Relaxed structures: Pnma YScO3(001) on F-43m BeTe(110)

1 cell of YScO3(001) on 2 of BeTe(110), with [100] along [001]; the film is strained by +1.2% and −1.2% in the plane and +0.1% along its normal. The learned potential PET-MAD placed the film on the substrate, for up to three pairs of terminations. DFT then relaxed up to 6 Å on each side of the interface, with the rest of the substrate held and the rest of the film rigid, and the same atoms of each slab alone.

The interface (20 Be, 42 O, 14 Sc, 20 Te and 14 Y atoms), relaxed in r2SCAN+rVV10:
110
Lattice="0 5.6448 0 -7.983 0 0 0 0 51.2" pbc="T T F"
Te -7.978 1.301 6.77
Te -3.986 1.301 6.77
Be -5.982 2.413 7.411
Be -1.99 2.413 7.411
Be -7.981 0.013 8.852
Be -3.989 0.013 8.852
Te -5.985 4.237 8.934
Te -1.993 4.237 8.934
Te -7.981 1.399 10.899
Te -3.989 1.399 10.899
Be -5.985 2.812 10.925
Be -1.994 2.812 10.925
Be -3.991 0 12.895
Be 0 0 12.895
Te -5.987 4.234 12.895
Te -1.996 4.234 12.895
Te -3.991 1.411 14.891
Te 0 1.411 14.891
Be -5.987 2.822 14.891
Be -1.996 2.822 14.891
Be -3.991 0 16.887
Be 0 0 16.887
Te -5.987 4.234 16.887
Te -1.996 4.234 16.887
Te -3.991 1.411 18.882
Te 0 1.411 18.882
Be -5.987 2.822 18.882
Be -1.996 2.822 18.882
Te -5.988 4.244 20.847
Te -1.997 4.23 20.864
Be -3.986 5.64 20.876
Be -0.008 5.64 20.876
Be -5.989 2.806 22.787
Te -3.992 1.411 22.867
Te -0.004 1.411 22.867
Be -1.998 2.849 22.864
Te -5.99 4.109 24.807
Te -1.999 4.207 24.885
Be -7.809 0.166 24.981
Be -4.175 0.17 24.983
O -7.742 0.863 26.352
O -4.241 0.866 26.355
Y -2 1.76 27.028
Y -5.998 2.107 27.33
Sc -3.983 4.773 27.589
Sc -0.015 4.773 27.588
O -1.998 5.346 27.7
O -5.99 4.326 28.024
O -3.519 2.857 28.25
O -0.466 2.851 28.241
O -5.99 1.596 29.394
O -3.864 5.532 29.406
O -0.133 5.529 29.406
Y -2 4.413 30.002
Sc -7.98 1.853 30.119
Sc -4 1.854 30.121
Y -5.989 5.031 30.27
O -1.997 2.174 30.713
O -7.425 3.505 31.222
O -4.553 3.506 31.221
O -7.442 0.778 31.804
O -4.545 0.778 31.805
O -1.997 5.018 32.14
Y -5.993 2.217 32.732
Sc -3.992 4.698 32.841
Sc 0.001 4.698 32.842
Y -1.992 1.533 32.95
O -5.989 4.382 33.541
O -3.441 2.972 33.88
O -0.544 2.975 33.88
O -3.442 0.149 34.516
O -0.543 0.152 34.516
O -5.989 1.56 34.854
Y -1.991 4.355 35.445
Sc -3.993 1.875 35.554
Sc -0.002 1.874 35.553
Y -5.992 5.039 35.662
O -1.998 2.194 36.254
O -7.444 3.6 36.591
O -4.545 3.601 36.591
O -7.442 0.778 37.228
O -4.545 0.778 37.229
O -1.997 5.018 37.565
Y -5.993 2.217 38.156
Sc -3.992 4.698 38.266
Sc 0.001 4.698 38.266
Y -1.992 1.533 38.374
O -5.989 4.382 38.965
O -3.441 2.972 39.304
O -0.544 2.975 39.304
O -3.401 0.15 39.914
O -0.586 0.151 39.916
O -5.988 1.548 40.265
Y -1.993 4.339 40.856
Sc -7.963 1.836 40.964
Sc -4.011 1.834 40.962
Y -5.99 5.038 41.134
O -1.996 2.198 41.639
O -7.524 3.61 41.935
O -4.462 3.602 41.938
O -7.422 0.678 42.587
O -4.552 0.671 42.584
O -1.996 5.055 43.401
Y -1.994 1.685 43.724
Y -5.983 2.13 43.652
Sc -7.93 4.494 43.682
Sc -4.042 4.492 43.678
O -5.987 4.396 44.201
O -3.805 2.629 44.456
O -0.179 2.629 44.456

The strained slab of Pnma YScO3(001) alone (42 O, 14 Sc and 14 Y atoms), relaxed in r2SCAN+rVV10:
70
Lattice="0 5.6448 0 -7.983 0 0 0 0 32" pbc="T T F"
O -7.797 1.109 7.104
O -4.182 1.108 7.104
O -1.999 5.004 7.369
Y -5.989 2.066 7.824
Y -1.997 1.609 7.88
Sc -3.946 4.894 7.889
Sc -0.053 4.895 7.889
O -5.991 4.343 8.172
O -3.437 3.07 8.957
O -0.562 3.074 8.957
O -3.542 0.128 9.633
O -0.469 0.135 9.627
O -5.992 1.551 9.906
Y -2 4.351 10.429
Sc -3.975 1.912 10.591
Sc -0.023 1.913 10.589
Y -5.987 5.057 10.697
O -1.999 2.199 11.282
O -7.401 3.599 11.63
O -4.577 3.598 11.631
O -7.443 0.776 12.251
O -4.546 0.777 12.252
O -1.998 5.016 12.587
Y -5.994 2.215 13.179
Sc -3.993 4.697 13.288
Sc 0 4.697 13.289
Y -1.993 1.532 13.397
O -5.99 4.38 13.988
O -3.442 2.971 14.327
O -0.545 2.974 14.327
O -3.442 0.148 14.963
O -0.544 0.15 14.963
O -5.989 1.559 15.301
Y -1.992 4.354 15.892
Sc -3.993 1.874 16.001
Sc -0.003 1.872 16
Y -5.993 5.038 16.109
O -1.999 2.192 16.701
O -7.445 3.598 17.038
O -4.546 3.599 17.038
O -7.443 0.776 17.675
O -4.546 0.777 17.676
O -1.998 5.016 18.012
Y -5.994 2.215 18.603
Sc -3.993 4.697 18.712
Sc 0 4.697 18.713
Y -1.993 1.532 18.821
O -5.99 4.38 19.412
O -3.442 2.971 19.751
O -0.545 2.974 19.752
O -3.402 0.148 20.361
O -0.587 0.149 20.363
O -5.988 1.547 20.712
Y -1.994 4.338 21.303
Sc -7.964 1.834 21.411
Sc -4.012 1.832 21.409
Y -5.991 5.036 21.581
O -1.997 2.197 22.086
O -7.525 3.608 22.383
O -4.463 3.601 22.385
O -7.423 0.677 23.034
O -4.553 0.67 23.031
O -1.997 5.054 23.849
Y -5.984 2.128 24.099
Sc -7.931 4.492 24.129
Sc -4.043 4.491 24.125
Y -1.995 1.684 24.171
O -5.987 4.394 24.648
O -3.806 2.627 24.902
O -0.18 2.627 24.903
